Relaxed crystal structures

Hf3Bi2N2 (P63/mmc), relaxed in r2SCAN:
{"group": "P6_3/mmc", "cell": {"a": 3.297, "c": 27.979}, "sites": [["Hf", "2c", "1/3", "2/3", 0.25], ["N", "4f", "2/3", "1/3", 0.201], ["Hf", "4e", 0, 0, 0.1591], ["Bi", "4f", "1/3", "2/3", 0.072]]}

Hf3Pb2N2 (P63/mmc), relaxed in r2SCAN:
{"group": "P6_3/mmc", "cell": {"a": 3.255, "c": 28.364}, "sites": [["Hf", "2c", "1/3", "2/3", 0.25], ["N", "4f", "2/3", "1/3", 0.2015], ["Hf", "4e", 0, 0, 0.1596], ["Pb", "4f", "1/3", "2/3", 0.0666]]}

RbHf5N6 (R-3m), relaxed in r2SCAN:
{"group": "R-3m", "cell": {"a": 3.21, "c": 52.29}, "sites": [["Rb", "3a", 0, 0, 0], ["Hf", "3b", 0, 0, 0.5], ["Hf", "6c", 0, 0, 0.3962], ["Hf", "6c", 0, 0, 0.2173], ["N", "6c", 0, 0, 0.2895], ["N", "6c", 0, 0, 0.0901], ["N", "6c", 0, 0, 0.1428]]}

RbHf5N6 (P-3m1), relaxed in r2SCAN:
{"group": "P-3m1", "cell": {"a": 3.234, "c": 17.18}, "sites": [["Rb", "1a", 0, 0, 0], ["N", "2d", "1/3", "2/3", 0.1337], ["Hf", "2d", "2/3", "1/3", 0.1906], ["N", "2c", 0, 0, 0.274], ["Hf", "2d", "1/3", "2/3", 0.3504], ["N", "2d", "2/3", "1/3", 0.424], ["Hf", "1b", 0, 0, 0.5]]}

CsHf5N6 (R-3m), relaxed in r2SCAN:
{"group": "R-3m", "cell": {"a": 3.229, "c": 53.235}, "sites": [["Cs", "3a", 0, 0, 0], ["Hf", "3b", 0, 0, 0.5], ["Hf", "6c", 0, 0, 0.3982], ["Hf", "6c", 0, 0, 0.2163], ["N", "6c", 0, 0, 0.2869], ["N", "6c", 0, 0, 0.0916], ["N", "6c", 0, 0, 0.1434]]}

RbHf5N6 (P-3m1), relaxed in r2SCAN:
{"group": "P-3m1", "cell": {"a": 3.224, "c": 34.6}, "sites": [["N", "1a", 0, 0, 0], ["Hf", "2d", "1/3", "2/3", 0.0411], ["N", "2d", "2/3", "1/3", 0.0694], ["Rb", "2c", 0, 0, 0.1355], ["N", "2d", "1/3", "2/3", 0.2023], ["Hf", "2d", "2/3", "1/3", 0.2305], ["N", "2c", 0, 0, 0.2722], ["Hf", "2d", "1/3", "2/3", 0.3106], ["N", "2d", "2/3", "1/3", 0.3451], ["Hf", "2c", 0, 0, 0.3854], ["N", "2d", "2/3", "1/3", 0.4253], ["Hf", "2d", "1/3", "2/3", 0.4628], ["N", "1b", 0, 0, 0.5]]}

RbHf8N9 (P-3m1), relaxed in r2SCAN:
{"group": "P-3m1", "cell": {"a": 3.209, "c": 25.253}, "sites": [["Rb", "1a", 0, 0, 0], ["N", "2d", "1/3", "2/3", 0.0909], ["Hf", "2d", "2/3", "1/3", 0.1299], ["N", "2c", 0, 0, 0.1871], ["Hf", "2d", "1/3", "2/3", 0.24], ["N", "2d", "2/3", "1/3", 0.2872], ["Hf", "2c", 0, 0, 0.3426], ["N", "2d", "2/3", "1/3", 0.3971], ["Hf", "2d", "1/3", "2/3", 0.4491], ["N", "1b", 0, 0, 0.5]]}

RbHf9N10 (P-3m1), relaxed in r2SCAN:
{"group": "P-3m1", "cell": {"a": 3.207, "c": 27.864}, "sites": [["Rb", "1a", 0, 0, 0], ["N", "2d", "1/3", "2/3", 0.0822], ["Hf", "2d", "2/3", "1/3", 0.1177], ["N", "2c", 0, 0, 0.1691], ["Hf", "2d", "1/3", "2/3", 0.2167], ["N", "2d", "2/3", "1/3", 0.2633], ["Hf", "2c", 0, 0, 0.3092], ["N", "2d", "1/3", "2/3", 0.355], ["Hf", "2d", "2/3", "1/3", 0.4049], ["N", "2d", "1/3", "2/3", 0.4553], ["Hf", "1b", 0, 0, 0.5]]}

RbHf9N10 (P63/mmc), relaxed in r2SCAN:
{"group": "P6_3/mmc", "cell": {"a": 3.201, "c": 55.972}, "sites": [["Rb", "2a", 0, 0, 0], ["N", "4f", "1/3", "2/3", 0.041], ["Hf", "4f", "2/3", "1/3", 0.0586], ["N", "4e", 0, 0, 0.0846], ["Hf", "4f", "1/3", "2/3", 0.1081], ["N", "4f", "2/3", "1/3", 0.13], ["Hf", "4e", 0, 0, 0.1549], ["N", "4f", "2/3", "1/3", 0.1799], ["Hf", "4f", "1/3", "2/3", 0.2026], ["N", "4e", 0, 0, 0.2249], ["Hf", "2d", "2/3", "1/3", 0.25]]}

RbHf9N10 (P-6m2), relaxed in r2SCAN:
{"group": "P-6m2", "cell": {"a": 3.201, "c": 27.978}, "sites": [["Rb", "1a", 0, 0, 0], ["N", "2h", "1/3", "2/3", 0.0818], ["Hf", "2i", "2/3", "1/3", 0.1172], ["N", "2g", 0, 0, 0.1691], ["Hf", "2h", "1/3", "2/3", 0.2162], ["N", "2i", "2/3", "1/3", 0.2599], ["Hf", "2g", 0, 0, 0.3097], ["N", "2i", "2/3", "1/3", 0.3599], ["Hf", "2h", "1/3", "2/3", 0.4053], ["N", "2g", 0, 0, 0.4498], ["Hf", "1f", "2/3", "1/3", 0.5]]}
